Relaxed surfaces of Ga3TlB4O12 (R-3)

Miller indices refer to the conventional cell with roughly a = 4.7 Å, c = 29.5 Å. A slab's termination, or an adsorbate's site, needn't be the most stable one. Unless it was free, the lattice is the bulk crystal's, which may come from another functional.

A (01-18) slab (24 B, 18 Ga, 72 O and 6 Tl atoms), relaxed in r2SCAN with the first 40 atoms held:
120
Lattice="9.3208 0 0 0 14.5866 0 0 0 21.7859" pbc="T T F"
O 4.011 3.442 5.935
O 8.672 3.441 5.933
O 0.873 7.317 6.169
O 5.534 7.318 6.169
O 3.854 10.786 6.248
O 8.514 10.786 6.248
O 0.793 14.218 6.164
O 5.453 14.219 6.164
B 4.544 2.401 6.64
B 9.205 2.4 6.638
O 1.265 2.267 6.678
O 5.925 2.268 6.68
O 3.352 6.524 6.734
O 8.012 6.523 6.734
Tl 2.319 4.381 6.778
Tl 6.981 4.382 6.778
B 0.073 6.463 6.821
B 4.734 6.464 6.822
O 1.356 9.911 6.898
B 4.604 9.911 6.936
O 6.017 9.912 6.898
B 9.265 9.91 6.935
B 0.063 13.36 6.901
O 3.315 13.373 6.885
B 4.724 13.36 6.902
O 7.975 13.372 6.885
Ga 2.207 0.523 6.97
Ga 6.867 0.523 6.97
Ga 2.281 8.132 7.082
Ga 6.941 8.132 7.082
Ga 2.419 11.607 7.144
Ga 7.08 11.607 7.144
O 3.779 1.524 7.411
O 8.44 1.524 7.41
O 0.598 5.424 7.645
O 5.259 5.424 7.645
O 3.96 8.978 7.783
O 8.62 8.977 7.782
O 0.724 12.466 7.776
O 5.385 12.466 7.776
O 1.761 0.329 8.827
O 6.421 0.33 8.827
O 3.125 4.135 8.903
O 7.785 4.135 8.903
O 1.623 7.786 8.868
O 6.284 7.787 8.868
O 3.035 11.333 8.961
O 7.695 11.333 8.96
Tl 4.658 1.336 9.639
Tl 9.32 1.336 9.641
B 2.337 3.317 9.647
B 6.997 3.317 9.647
O 0.971 3.38 9.551
O 5.631 3.38 9.551
Ga 4.644 5.092 9.592
Ga 9.304 5.092 9.592
B 2.327 6.855 9.589
O 3.703 6.853 9.59
B 6.987 6.855 9.589
O 8.364 6.853 9.59
Ga 4.658 8.63 9.639
Ga 9.319 8.63 9.639
B 2.319 13.942 9.63
B 6.98 13.942 9.63
O 0.953 10.407 9.688
B 2.33 10.405 9.689
O 5.614 10.407 9.688
B 6.99 10.405 9.689
Ga 0.013 12.168 9.685
Ga 4.673 12.168 9.686
O 3.686 13.88 9.726
O 8.346 13.879 9.724
O 1.622 5.926 10.317
O 6.283 5.926 10.317
O 2.895 2.342 10.45
O 7.555 2.342 10.449
O 3.033 9.473 10.41
O 7.694 9.474 10.41
O 1.532 13.123 10.375
O 6.192 13.125 10.375
O 3.933 4.794 11.502
O 8.593 4.793 11.504
O 0.697 8.283 11.496
O 5.357 8.282 11.495
O 4.058 11.836 11.633
O 8.719 11.838 11.634
O 0.879 1.146 11.865
O 5.538 1.148 11.868
Ga 2.238 5.652 12.134
Ga 6.898 5.652 12.134
Ga 2.375 9.127 12.196
Ga 7.036 9.127 12.196
Ga 2.45 2.15 12.308
Ga 7.109 2.15 12.308
B 0.052 7.349 12.343
B 4.712 7.349 12.342
O 1.343 3.887 12.395
B 4.594 3.899 12.376
O 6.003 3.888 12.393
B 9.254 3.898 12.378
O 3.3 7.348 12.379
O 7.961 7.348 12.379
O 1.304 10.737 12.545
O 5.965 10.736 12.544
B 4.583 10.796 12.456
B 9.243 10.797 12.457
Tl 2.335 12.877 12.502
Tl 6.996 12.877 12.502
B 0.112 0.273 12.638
B 4.772 0.273 12.64
O 3.391 0.405 12.6
O 8.053 0.404 12.595
O 0.803 6.474 13.029
O 5.463 6.473 13.03
O 3.866 3.039 13.113
O 8.526 3.037 13.113
O 3.782 9.942 13.109
O 8.443 9.943 13.109
O 0.647 13.823 13.348
O 5.305 13.819 13.346
